Relaxed surfaces of ZrFeP (Pnma)

Miller indices refer to the conventional cell with roughly a = 6.2 Å, b = 3.7 Å, c = 7.0 Å. A slab's termination, or an adsorbate's site, needn't be the most stable one. Unless it was free, the lattice is the bulk crystal's, which may come from another functional.

A (101) slab (12 Fe, 12 P and 12 Zr atoms), relaxed in PBEsol:
36
Lattice="3.721 0 0 0 9.3756 0 0 0 27.375" pbc="T T F"
P 0.93 6.835 7.553
Zr 2.791 8.833 7.618
Zr 0.93 4.093 7.667
Fe 2.791 2.334 8.267
P 0.93 1.227 8.37
Fe 2.791 6.319 8.656
Fe 0.93 8.213 9.329
P 2.791 4.127 9.525
Fe 0.93 2.931 10.04
Zr 2.791 0.913 10.435
Zr 0.93 5.721 10.566
P 2.791 7.624 10.554
P 0.93 1.769 12.154
Zr 2.791 3.665 12.172
Zr 0.93 8.474 12.262
Fe 2.791 6.48 12.719
P 0.93 5.29 13.221
Fe 2.791 1.159 13.295
Fe 0.93 3.017 14.08
P 2.791 8.262 14.154
Fe 0.93 7.072 14.656
Zr 2.791 5.078 15.113
Zr 0.93 0.511 15.203
P 2.791 2.407 15.221
P 0.93 5.928 16.821
Zr 2.791 7.831 16.809
Zr 0.93 3.263 16.94
Fe 2.791 1.245 17.335
P 0.93 0.049 17.85
Fe 2.791 5.339 18.046
Fe 0.93 7.233 18.719
P 2.791 2.949 19.005
Fe 0.93 1.842 19.108
Zr 2.791 0.084 19.708
Zr 0.93 4.719 19.757
P 2.791 6.717 19.822

A (112) slab (20 Fe, 20 P and 20 Zr atoms), relaxed in PBEsol:
60
Lattice="7.2802 0 0 -3.4766 9.4689 0 0 0 25.7088" pbc="T T F"
P 2.134 2.257 7.661
P -0.587 4.727 7.678
Fe 0.724 6.541 7.813
Zr 4.188 3.794 7.889
Zr 2.546 8.587 7.897
Fe 1.641 0.214 8.199
Fe 4.109 1.201 8.31
Zr -0.423 2.14 8.407
Zr -2.009 6.84 8.497
Fe 1.403 4.184 8.638
P 2.773 6.026 8.572
P -0.002 8.528 8.55
P 0.237 0.034 9.889
Fe -1.088 4.41 9.866
P 4.848 2.623 10.098
Zr 0.7 6.463 10.247
Zr 2.271 1.773 10.252
Fe 3.477 7.418 10.43
Fe -1.251 8.482 10.511
Zr 4.956 0.037 10.723
Zr 3.377 4.702 10.807
P 0.852 3.896 10.919
Fe -0.479 2.059 11.102
P -1.853 6.381 11.082
Fe 4.291 2.248 12.226
P 2.163 7.41 12.286
P 2.941 0.437 12.427
Zr -3.065 9.084 12.52
Zr -1.189 4.287 12.599
Fe 1.602 5.273 12.81
Fe 4.104 6.357 12.899
Zr -0.386 7.342 13.11
Zr 1.491 2.546 13.189
P 6.241 1.723 13.282
P 3.542 4.219 13.423
Fe 1.415 9.381 13.483
Fe 2.38 0.101 14.606
P 0.278 5.248 14.627
P -2.426 7.734 14.79
Zr 2.329 6.928 14.902
Zr 4.226 2.124 14.986
Fe -0.323 3.148 15.198
Fe 2.228 4.212 15.279
Zr 6.911 0.388 15.457
Zr 5.005 5.167 15.462
P 0.858 9.007 15.611
P 1.664 2.127 15.82
Fe -0.487 7.219 15.843
P 2.932 5.604 17.137
Fe 4.303 7.446 17.071
P 5.707 3.101 17.159
Zr 0.434 4.789 17.212
Zr 2.325 0.021 17.302
Fe 5.073 0.959 17.399
Fe 0.261 1.947 17.51
Zr 3.16 3.043 17.811
Zr 1.518 7.835 17.82
Fe 4.982 5.088 17.896
P -0.988 6.902 18.031
P 3.572 9.373 18.048

A (210) slab (20 Fe, 20 P and 20 Zr atoms), relaxed in PBEsol:
60
Lattice="6.9818 0 0 0 9.7231 0 0 0 26.0992" pbc="T T F"
P 0.855 0.382 7.533
P 2.636 5.244 7.533
Zr 2.149 2.662 7.826
Zr 1.342 7.524 7.826
Fe 0.494 4.776 8.329
Fe 2.997 9.638 8.329
Fe 6.572 2.065 8.48
Fe 3.901 6.927 8.48
Zr 4.848 4.238 8.769
Zr 5.625 9.1 8.769
P 4.306 1.625 8.908
P 6.167 6.487 8.908
P 0.752 3.283 9.931
P 2.739 8.144 9.931
Zr 1.28 0.652 10.164
Zr 2.211 5.513 10.164
Fe 3.052 2.733 10.52
Fe 0.439 7.595 10.52
Fe 3.948 0.138 10.77
Fe 6.524 4.999 10.77
Zr 5.659 2.176 11.177
Zr 4.814 7.038 11.177
P 4.289 4.419 11.413
P 6.183 9.28 11.413
P 2.729 1.274 12.288
P 0.762 6.136 12.288
Zr 1.291 3.499 12.508
Zr 2.2 8.36 12.508
Fe 0.434 0.7 12.944
Fe 3.057 5.562 12.944
Fe 3.924 2.982 13.155
Fe 6.548 7.844 13.155
Zr 4.782 0.184 13.591
Zr 5.691 5.045 13.591
P 6.22 2.408 13.811
P 4.253 7.27 13.811
P 2.692 4.125 14.686
P 0.798 8.987 14.686
Zr 2.168 1.506 14.922
Zr 1.323 6.368 14.922
Fe 0.457 3.545 15.329
Fe 3.034 8.406 15.329
Fe 6.542 0.949 15.579
Fe 3.93 5.811 15.579
Zr 4.771 3.031 15.935
Zr 5.702 7.892 15.935
P 4.243 0.4 16.168
P 6.23 5.261 16.168
P 0.815 2.057 17.191
P 2.676 6.919 17.191
Zr 2.134 4.306 17.33
Zr 1.357 9.167 17.33
Fe 3.081 1.617 17.619
Fe 0.41 6.479 17.619
Fe 6.488 3.768 17.77
Fe 3.985 8.629 17.77
Zr 5.64 1.02 18.273
Zr 4.833 5.882 18.273
P 4.346 3.3 18.566
P 6.127 8.162 18.566

A (013) slab (24 Fe, 24 P and 24 Zr atoms), relaxed in PBEsol:
72
Lattice="6.2575 0 0 0 13.1665 0 0 0 25.6255" pbc="T T F"
Zr 3.054 5.911 7.61
Zr 0.074 12.494 7.61
P 1.345 1.653 7.671
P 1.784 8.236 7.671
Fe 0.932 3.873 7.988
Fe 2.197 10.456 7.988
Fe 5.466 1.928 8.114
P 4.92 4.103 8.05
Fe 3.92 8.511 8.114
P 4.466 10.686 8.05
Zr 6.199 6.359 8.232
Zr 3.187 12.943 8.232
Zr 3.037 2.771 9.377
Zr 0.091 9.355 9.377
Fe 0.915 0.736 9.745
P 1.765 5.127 9.746
Fe 2.214 7.319 9.745
P 1.364 11.71 9.746
P 4.889 0.912 9.977
Fe 4.017 5.285 9.971
P 4.498 7.495 9.977
Fe 5.369 11.868 9.971
Zr 6.159 3.272 10.281
Zr 3.227 9.855 10.281
Zr 0.068 6.237 11.431
Zr 3.061 12.821 11.431
P 1.796 1.963 11.652
Fe 2.237 4.166 11.696
P 1.333 8.547 11.652
Fe 0.892 10.749 11.696
Fe 4.053 2.144 11.938
Fe 5.333 8.727 11.938
P 4.483 4.382 12.032
P 4.903 10.966 12.032
Zr 6.179 0.123 12.184
Zr 3.207 6.706 12.184
Zr 0.078 3.032 13.441
Zr 3.051 9.615 13.441
P 1.354 5.356 13.594
P 1.775 11.939 13.594
Fe 2.204 1.011 13.687
Fe 0.925 7.594 13.687
Fe 5.366 5.572 13.929
Fe 4.021 12.155 13.929
P 4.461 1.191 13.974
P 4.925 7.775 13.974
Zr 3.197 3.501 14.194
Zr 6.189 10.084 14.194
Zr 3.03 6.466 15.344
Zr 0.099 13.049 15.344
P 1.369 2.243 15.649
P 1.76 8.826 15.649
Fe 0.889 4.453 15.654
Fe 2.24 11.036 15.654
Fe 5.343 2.419 15.88
P 4.894 4.611 15.88
Fe 4.044 9.002 15.88
P 4.492 11.194 15.88
Zr 3.22 0.383 16.249
Zr 6.166 6.967 16.249
Zr 3.07 3.379 17.393
Zr 0.059 9.962 17.393
Fe 0.791 1.226 17.512
Fe 2.338 7.81 17.512
P 1.791 5.635 17.575
Fe 4.061 5.865 17.638
P 1.337 12.218 17.575
Fe 5.325 12.448 17.638
P 4.912 1.502 17.955
Zr 6.183 3.827 18.015
P 4.474 8.085 17.955
Zr 3.203 10.41 18.015

A (212) slab (24 Fe, 24 P and 24 Zr atoms), relaxed in PBEsol:
72
Lattice="9.3756 0 0 4.1764 8.7805 0 0 0 26.6909" pbc="T T F"
P 12.503 7.835 7.587
Zr 0.569 1.123 7.828
Zr 3.248 5.356 8.196
Fe 7.133 0.724 8.282
P 5.914 5.249 8.317
Fe 5.219 7.415 8.349
P 2.541 2.837 8.555
Fe 3.03 0.668 8.722
Zr 5.193 2.773 8.716
Fe 10.691 7.102 8.865
P 5.212 0.171 9.139
Zr 7.81 6.845 9.199
P 8.128 2.345 9.365
Zr 9.89 4.423 9.567
Fe 1.077 1.876 10.144
Fe 7.073 4.153 10.067
P 5.932 8.434 10.215
Zr 12.655 8.523 10.181
Fe 3.018 3.806 10.566
P 11.787 5.972 10.594
Fe 6.439 1.505 10.718
Zr 5.057 5.957 10.718
Zr 3.662 1.242 11.157
P 5.279 3.366 11.291
P 8.285 5.446 11.454
Zr 9.893 7.603 11.524
Zr 8.471 2.824 12.024
Fe 7.073 7.274 12.003
P 1.761 2.78 12.206
Fe 10.521 4.961 12.157
Fe 12.385 6.957 12.524
Zr 0.914 0.295 12.645
P 7.619 0.369 12.582
Fe 6.499 4.676 12.666
Zr 3.667 4.36 13.175
P 5.308 6.489 13.293
P 8.244 8.599 13.398
Zr 5.709 1.948 13.516
Fe 2.877 1.631 14.025
Zr 8.461 6.013 14.045
P 11.132 5.938 14.109
Fe 10.542 8.131 14.167
Fe 8.23 1.346 14.534
P 7.615 3.527 14.485
Zr 10.28 3.484 14.667
Fe 6.479 7.814 14.688
P 1.091 0.862 15.237
Zr 3.659 7.485 15.167
P 4.097 2.941 15.4
Zr 5.714 5.065 15.534
Zr 4.318 0.35 15.972
Fe 2.937 4.802 15.973
P 6.965 0.335 16.097
Fe 6.357 2.501 16.125
Fe 8.298 4.432 16.547
Zr 10.273 6.565 16.51
P 7.62 6.654 16.476
Fe 2.302 2.154 16.624
Zr 8.861 1.884 17.123
P 10.623 3.962 17.326
Zr 5.742 8.243 17.492
P 4.163 6.136 17.552
Fe 12.237 7.986 17.826
Zr 4.183 3.534 17.975
Fe 6.346 5.64 17.969
P 6.834 3.47 18.136
Fe 8.333 7.673 18.342
P 3.461 1.059 18.374
Fe 11.618 5.583 18.409
Zr 6.127 0.952 18.495
Zr 8.806 5.185 18.863
P 10.425 7.253 19.104

A (211) slab (20 Fe, 20 P and 20 Zr atoms), relaxed in PBEsol:
60
Lattice="7.9114 0 0 -3.5002 9.0712 0 0 0 25.8551" pbc="T T F"
Fe 6.606 0.79 7.87
P 1.132 5.191 8.002
P 5.109 5.034 8.293
Zr 4.702 7.654 8.267
P 4.506 1.289 8.447
Zr 2.443 2.968 8.359
Zr -0.805 3.339 8.499
Fe -0.854 6.197 8.472
Zr 1.467 7.735 8.616
Fe -0.917 9.053 8.589
P 0.7 1.09 8.838
Fe 3.137 5.427 9.251
Fe 4.756 3.251 9.681
P -0.643 7.585 10.223
Zr 6.407 0.884 10.42
P 3.311 7.307 10.506
Zr 0.675 5.283 10.609
Fe -2.605 8.661 10.612
Fe 0.806 2.372 10.683
P 2.827 3.717 10.83
Zr 5.439 5.726 10.795
Zr 3.244 1.081 10.865
P -1.129 3.423 11.145
Fe 1.379 7.768 11.539
Fe 3.02 5.624 11.998
P 1.119 0.893 12.445
Zr 4.645 3.252 12.715
P 5.072 0.602 12.752
Zr -1.048 7.667 12.842
Fe 7.086 1.985 12.866
Fe -0.925 4.709 12.989
Zr 3.71 8.098 13.013
Zr 1.516 3.442 13.14
P 1.089 6.092 13.103
P 5.043 5.801 13.41
Fe 3.141 1.07 13.857
Fe 1.282 7.997 14.316
P -0.621 3.271 14.71
P 3.334 2.977 15.025
Zr 2.917 5.613 14.99
Zr 0.723 0.968 15.06
Zr 5.486 1.411 15.246
Fe 5.355 4.321 15.173
Fe -2.645 7.104 15.243
P -0.65 8.458 15.349
Zr -0.246 5.809 15.436
P 3.305 8.18 15.632
Fe 1.405 3.443 16.174
Fe 3.024 1.267 16.604
P 5.462 5.604 17.017
Zr 1.195 8.03 17.24
Fe 3.578 6.712 17.267
Fe 7.015 0.497 17.383
Zr -0.945 3.354 17.356
P 1.656 5.405 17.408
Zr 3.718 3.726 17.496
P 1.053 1.659 17.562
Zr -2.041 8.111 17.588
P 5.029 1.503 17.853
Fe -0.444 5.903 17.985

A (121) slab (24 Fe, 24 P and 24 Zr atoms), relaxed in PBEsol:
72
Lattice="9.3756 0 0 -1.0228 10.035 0 0 0 24.7722" pbc="T T F"
P 2.653 2.309 7.551
Zr 4.732 7.765 7.639
Zr 5.276 2.352 7.652
Fe 1.988 7.107 7.844
P 8.171 1.341 7.947
P 0.174 5.773 8.124
Fe 7.269 6.45 8.143
Fe 1.044 0.917 8.354
Fe 6.386 0.107 8.521
Zr 2.54 9.803 8.526
P 5.948 4.692 8.587
Zr 3.182 4.886 8.565
Zr 0.463 3.211 9.136
P 6.657 8.247 9.245
Zr -0.076 8.156 9.251
Fe 7.044 2.664 9.435
P 3.07 7.344 9.645
Fe 3.054 2.149 9.729
Fe 5.259 6.477 9.862
P 5.256 1.346 10.027
Fe 1.31 5.93 10.137
Zr 7.851 5.443 10.323
P 1.778 0.392 10.402
Zr 8.487 0.515 10.399
P 2.397 3.931 10.925
Zr 5.072 3.817 10.994
Zr 4.7 8.951 10.964
Fe 1.858 8.434 11.152
P 8.274 2.967 11.331
Fe 7.194 7.881 11.394
Fe 1.164 2.168 11.654
P 0.086 7.093 11.689
Fe 6.491 1.621 11.888
P 5.939 6.1 12.049
Zr 3.271 6.212 12.024
Zr 3.67 1.07 12.141
Zr 0.506 4.637 12.631
Zr -0.118 9.531 12.749
P 6.59 9.642 12.724
Fe 7.061 4.086 12.884
Fe 3.013 3.54 13.118
P 3.067 8.65 13.083
P 5.277 2.741 13.441
Fe 5.335 7.862 13.378
Fe 1.296 7.308 13.62
P 1.779 1.776 13.847
Zr 8.48 1.89 13.778
Zr 7.829 6.791 13.809
Zr 5.701 0.264 14.449
Zr 5.065 5.192 14.373
P 2.398 5.315 14.37
Fe 1.844 9.813 14.635
P 8.296 4.362 14.745
Fe 7.27 9.265 14.91
Fe 1.123 3.558 15.043
P 0.084 8.398 15.127
Fe 6.508 3.044 15.337
P 5.872 7.495 15.528
Zr 3.23 7.587 15.521
Zr 3.713 2.496 15.636
Zr 0.995 0.821 16.207
P 7.604 1.015 16.185
Zr 0.614 5.94 16.246
Fe 7.166 5.6 16.251
Fe 3.132 4.791 16.419
Fe 5.26 9.292 16.629
P 2.98 9.97 16.648
P 5.381 4.367 16.825
Fe 1.165 8.636 16.928
Zr 8.276 3.355 17.12
Zr 7.798 7.977 17.133
P 1.523 3.398 17.222

A (103) slab (20 Fe, 20 P and 20 Zr atoms), relaxed in PBEsol:
60
Lattice="3.721 0 0 0 20.0287 0 0 0 25.6886" pbc="T T F"
P 2.791 0.595 7.713
Fe 2.791 14.714 7.98
Zr 2.791 8.419 8.274
P 2.791 16.895 8.344
Zr 0.93 18.94 8.38
Zr 0.93 2.219 8.569
Fe 0.93 6.283 8.567
Zr 2.791 11.961 8.598
P 0.93 13.877 8.702
Fe 2.791 4.404 8.761
Fe 0.93 16.124 9.167
P 0.93 10.121 9.349
P 2.791 6.369 9.804
Fe 2.791 0.549 10.006
P 2.791 2.738 10.439
Fe 0.93 12.192 10.372
Zr 2.791 14.546 10.53
Zr 0.93 4.67 10.639
Fe 2.791 10.222 10.644
Zr 0.93 7.933 10.773
Zr 2.791 17.837 10.788
P 0.93 19.721 10.944
Fe 0.93 1.952 11.383
P 0.93 16.094 11.655
P 2.791 12.218 11.806
Fe 2.791 6.371 12.139
P 2.791 8.614 12.547
Zr 2.791 0.41 12.745
Zr 0.93 10.542 12.671
Fe 0.93 18.093 12.748
Zr 0.93 13.754 12.943
Fe 2.791 16.1 12.941
Zr 2.791 3.621 13.018
P 0.93 5.55 13.141
Fe 0.93 7.793 13.549
P 0.93 1.946 13.882
P 2.791 18.098 14.033
Fe 2.791 12.211 14.306
P 2.791 14.471 14.745
Zr 2.791 6.231 14.915
Zr 0.93 16.355 14.901
Fe 0.93 3.942 15.045
Zr 2.791 9.493 15.05
P 0.93 11.426 15.25
Zr 0.93 19.646 15.158
Fe 2.791 1.972 15.316
Fe 0.93 13.615 15.683
P 0.93 7.795 15.885
P 2.791 4.043 16.34
Fe 2.791 18.069 16.521
Fe 0.93 9.759 16.927
P 2.791 0.287 16.986
Zr 0.93 2.203 17.09
Fe 2.791 7.881 17.121
Zr 2.791 11.944 17.119
Zr 2.791 15.253 17.309
P 0.93 17.297 17.345
Zr 0.93 5.745 17.414
Fe 0.93 19.479 17.708
P 0.93 13.569 17.975

A (203) slab (24 Fe, 24 P and 24 Zr atoms), relaxed in PBEsol with the first 27 atoms held:
72
Lattice="3.721 0 0 0 23.3962 0 0 0 26.9401" pbc="T T F"
Fe 0.93 12.69 11.389
P 0.93 1.888 11.632
P 0.93 5.555 11.944
Zr 2.791 14.914 11.971
P 2.791 8.654 12.314
Zr 0.93 22.691 12.287
P 2.791 12.321 12.626
Fe 2.791 1.518 12.869
Fe 0.93 7.575 13.024
Zr 0.93 10.457 13.007
Zr 2.791 17.96 13.119
Fe 2.791 20.842 13.102
Fe 0.93 3.502 13.256
P 0.93 16.096 13.499
Zr 2.791 5.726 13.838
P 0.93 19.763 13.812
Zr 0.93 13.503 14.155
P 2.791 22.862 14.181
P 2.791 3.133 14.494
Fe 2.791 15.727 14.736
Zr 0.93 1.27 14.874
Fe 0.93 21.784 14.891
Zr 2.791 8.772 14.986
Fe 2.791 11.654 14.969
Fe 0.93 17.711 15.124
P 0.93 6.909 15.367
P 0.93 10.576 15.679
Zr 2.791 22.024 7.612
Fe 2.791 1.466 7.747
P 0.93 20.12 7.967
P 0.93 0.453 8.217
Zr 0.93 17.475 8.639
P 2.791 3.474 8.673
P 2.791 7.216 9.074
Fe 2.791 19.852 9.163
Fe 0.93 2.527 9.262
Zr 0.93 5.43 9.263
Zr 2.791 12.995 9.446
Fe 0.93 21.834 9.451
Fe 2.791 15.886 9.575
P 0.93 11.116 9.828
P 0.93 14.823 9.895
Zr 2.791 0.666 10.152
Zr 0.93 8.509 10.349
P 2.791 17.886 10.446
P 2.791 21.495 10.785
Fe 2.791 10.763 10.986
Fe 0.93 16.82 11.195
Zr 0.93 19.64 11.152
Zr 2.791 3.783 11.279
Fe 2.791 6.621 11.293
Zr 2.791 19.934 15.73
Zr 0.93 4.326 16.014
P 2.791 13.597 16.227
P 2.791 17.383 16.351
Fe 0.93 12.552 16.589
Zr 0.93 15.414 16.644
Fe 2.791 6.556 16.691
Fe 2.791 2.465 16.819
Zr 2.791 23.001 16.867
Fe 0.93 8.56 16.979
P 0.93 21.141 17.213
P 0.93 1.433 17.496
Zr 2.791 10.925 17.51
Zr 0.93 18.649 17.917
P 2.791 4.448 18.043
P 2.791 8.266 18.159
Fe 2.791 20.729 18.311
Fe 0.93 3.367 18.484
Zr 0.93 6.321 18.504
Fe 0.93 22.95 18.716
Zr 2.791 1.54 19.351

A (201) slab (16 Fe, 16 P and 16 Zr atoms), relaxed in PBEsol:
48
Lattice="3.721 0 0 0 15.3015 0 0 0 25.5864" pbc="T T F"
P 0.93 2.136 7.575
Zr 0.93 5.046 7.72
Fe 2.791 3.246 7.822
Zr 0.93 12.063 8.048
Fe 0.93 15.021 8.112
P 0.93 7.674 8.474
P 2.791 13.798 8.489
Zr 2.791 9.589 8.921
Zr 2.791 1.164 9.294
Fe 2.791 6.836 9.312
P 2.791 4.54 9.529
Fe 0.93 3.251 9.66
Fe 2.791 12.173 10.281
P 0.93 10.855 10.36
Zr 0.93 14.155 10.496
Fe 0.93 8.406 10.571
Zr 0.93 5.709 10.993
P 0.93 1.472 11.259
P 2.791 7.507 11.551
Zr 2.791 3.256 11.863
Fe 2.791 0.519 12.098
Zr 2.791 10.075 12.13
P 2.791 13.374 12.239
Fe 0.93 12.075 12.316
P 0.93 4.486 13.347
Fe 2.791 5.785 13.27
Fe 0.93 2.04 13.489
Zr 0.93 7.786 13.456
Zr 0.93 14.605 13.723
P 0.93 10.354 14.035
P 2.791 1.086 14.327
Zr 2.791 12.152 14.593
Fe 2.791 9.454 15.016
Zr 2.791 3.705 15.09
P 2.791 7.006 15.227
Fe 0.93 5.687 15.305
Fe 2.791 14.609 15.926
P 0.93 13.321 16.057
Zr 0.93 1.395 16.293
Fe 0.93 11.025 16.274
Zr 0.93 8.271 16.665
P 0.93 4.063 17.097
P 2.791 10.187 17.113
Fe 2.791 2.839 17.474
Zr 2.791 5.797 17.539
Fe 0.93 14.615 17.764
Zr 2.791 12.814 17.867
P 2.791 0.423 18.012

A (001) slab (8 Fe, 8 P and 8 Zr atoms), relaxed in PBEsol with the first 9 atoms held:
24
Lattice="3.721 0 0 0 6.2575 0 0 0 28.6238" pbc="T T F"
Fe 2.791 2.217 11.864
P 2.791 4.482 12.204
Zr 0.93 0.085 12.725
Zr 0.93 3.214 13.621
P 2.791 1.353 14.142
Fe 2.791 5.346 14.482
Fe 0.93 0.912 15.355
P 0.93 4.904 15.695
Zr 2.791 3.043 16.216
Fe 2.791 6.059 7.845
Fe 0.93 0.857 8.552
P 0.93 4.85 8.697
Zr 2.791 2.969 8.992
Zr 2.791 6.152 10.199
P 0.93 1.845 10.647
Fe 0.93 4.05 10.952
Zr 2.791 6.177 17.141
P 0.93 1.735 17.631
Fe 0.93 4.009 17.984
Fe 2.791 2.281 18.812
P 2.791 4.479 19.111
Zr 0.93 0.119 19.76
Zr 0.93 3.144 20.546
P 2.791 1.439 20.99

A (102) slab (16 Fe, 16 P and 16 Zr atoms), relaxed in PBEsol with the first 19 atoms held:
48
Lattice="3.721 0 0 0 14.3307 0 0 0 26.8453" pbc="T T F"
Zr 2.791 9.423 11.248
Fe 2.791 1.117 11.597
Zr 2.791 12.592 11.99
P 2.791 6.937 12.236
P 0.93 0.141 12.441
P 2.791 3.261 12.404
P 0.93 10.795 12.609
Zr 0.93 5.14 12.856
Fe 0.93 2.284 13.248
Zr 0.93 8.309 13.597
Fe 2.791 10.59 13.884
Fe 0.93 12.607 14.01
Zr 2.791 0.557 14.297
Fe 2.791 6.582 14.646
Zr 2.791 3.726 15.038
P 2.791 12.402 15.284
P 0.93 5.605 15.49
P 2.791 8.726 15.452
P 0.93 1.929 15.658
Zr 0.93 11.758 7.58
Fe 2.791 13.824 7.946
Fe 0.93 1.695 8.064
Zr 2.791 3.812 8.155
Fe 2.791 10.093 8.674
Zr 2.791 7.218 8.991
P 2.791 1.465 9.215
P 0.93 9.096 9.246
P 2.791 12.129 9.407
P 0.93 5.275 9.504
Zr 0.93 14.005 9.804
Fe 0.93 11.178 10.217
Zr 0.93 2.852 10.522
Fe 2.791 5.137 10.777
Fe 0.93 7.14 10.805
Zr 0.93 10.565 15.876
Fe 0.93 7.757 16.236
Zr 0.93 13.786 16.597
Fe 2.791 1.708 16.989
Fe 0.93 3.686 17.071
Zr 2.791 6.01 17.41
Fe 2.791 12.042 17.717
Zr 2.791 9.183 18.095
P 2.791 3.523 18.283
P 0.93 11.178 18.424
P 0.93 7.441 18.516
P 2.791 14.22 18.482
Zr 0.93 1.744 18.907
Fe 0.93 13.28 19.085
